Relaxed crystal structures

Ge2SeI2 (R-3m), relaxed in r2SCAN+rVV10:
{"group": "R-3m", "cell": {"a": 4.102, "c": 30.445}, "sites": [["Ge", "6c", 0, 0, 0.3842], ["Se", "3a", 0, 0, 0], ["I", "6c", 0, 0, 0.2228]]}

BiSeI (Pnma), relaxed in r2SCAN+rVV10:
{"group": "Pnma", "cell": {"a": 8.794, "b": 4.226, "c": 10.663}, "sites": [["Bi", "4c", 0.1256, 0.25, 0.1285], ["Se", "4c", 0.8313, 0.25, 0.0489], ["I", "4c", 0.5152, 0.25, 0.8265]]}

AlSeI (Pmn21), relaxed in r2SCAN+rVV10:
{"group": "Pmn2_1", "cell": {"a": 3.925, "b": 8.642, "c": 5.53}, "sites": [["Al", "2a", 0, 0.1166, 0], ["Se", "2a", 0, 0.8802, 0.235], ["I", "2a", 0, 0.3618, 0.2312]]}

Ba2SeI2 (R-3m), relaxed in r2SCAN+rVV10:
{"group": "R-3m", "cell": {"a": 4.845, "c": 32.66}, "sites": [["Ba", "6c", 0, 0, 0.3899], ["Se", "3a", 0, 0, 0], ["I", "6c", 0, 0, 0.2171]]}

Sr2SeI2 (Pnma), relaxed in r2SCAN+rVV10:
{"group": "Pnma", "cell": {"a": 12.741, "b": 4.409, "c": 12.489}, "sites": [["Sr", "4c", 0.993, 0.25, 0.3419], ["Sr", "4c", 0.2858, 0.25, 0.486], ["Se", "4c", 0.8782, 0.25, 0.5576], ["I", "4c", 0.0433, 0.25, 0.869], ["I", "4c", 0.2259, 0.25, 0.197]]}

Sr2SeI2 (P-3m1), relaxed in r2SCAN+rVV10:
{"group": "P-3m1", "cell": {"a": 4.556, "c": 10.743}, "sites": [["Se", "1a", 0, 0, 0], ["Sr", "2d", "1/3", "2/3", 0.1638], ["I", "2d", "2/3", "1/3", 0.3409]]}

CsAlSeI2 (Immm), relaxed in r2SCAN+rVV10:
{"group": "Immm", "cell": {"a": 10.482, "b": 9.593, "c": 7.967}, "sites": [["Cs", "4h", 0, 0.2304, 0.5], ["Al", "4e", 0.1363, 0, 0], ["Se", "4g", 0, 0.1952, 0], ["I", "8m", 0.2874, 0, 0.2565]]}

CsBe3SeI5 (P21), relaxed in r2SCAN+rVV10:
{"group": "P2_1", "cell": {"a": 12.524, "b": 5.619, "c": 9.413, "beta": 103.12}, "sites": [["Cs", "2a", 0.4464, 0, 0.6859], ["Be", "2a", 0.0231, 0.2603, 0.881], ["Be", "2a", 0.2308, 0.7377, -0.003], ["Be", "2a", 0.1802, 0.273, 0.2599], ["Se", "2a", 0.1038, 0.5064, 0.066], ["I", "2a", 0.1558, 0.0107, 0.7986], ["I", "2a", 0.0506, 0.0005, 0.3325], ["I", "2a", 0.3209, 0.0061, 0.1999], ["I", "2a", 0.3763, 0.5321, 0.9309], ["I", "2a", 0.2726, 0.4764, 0.4746]]}

CsBe3SeI5 (C2221), relaxed in r2SCAN+rVV10:
{"group": "C222_1", "cell": {"a": 10.298, "b": 23.385, "c": 5.648}, "sites": [["Cs", "4b", 0, 0.2042, 0.25], ["Be", "4a", 0.6193, 0, 0], ["Be", "8c", 0.1293, 0.3898, 0.4832], ["Se", "4b", 0, 0.4449, 0.25], ["I", "4b", 0, 0.6707, 0.25], ["I", "8c", 0.2368, 0.1754, 0.7751], ["I", "8c", 0.2323, 0.0555, 0.2544]]}

CsBe3SeI5 (C2), relaxed in r2SCAN+rVV10:
{"group": "C2", "cell": {"a": 20.69, "b": 5.616, "c": 12.012, "beta": 108.35}, "sites": [["Cs", "4c", 0.1105, 0, 0.3548], ["Be", "4c", 0.2912, 0.251, 0.9491], ["Be", "4c", 0.1927, 0.7312, 0.7418], ["Be", "4c", 0.1044, 0.2709, 0.8589], ["Se", "4c", 0.1996, 0.4989, 0.8994], ["I", "4c", 0.2909, 0.004, 0.7819], ["I", "4c", 0.1078, -0.0098, 0.0185], ["I", "4c", 0.0942, 0.0004, 0.6905], ["I", "4c", 0.1914, 0.526, 0.569], ["I", "4c", 1.0001, 0.4734, 0.8174]]}
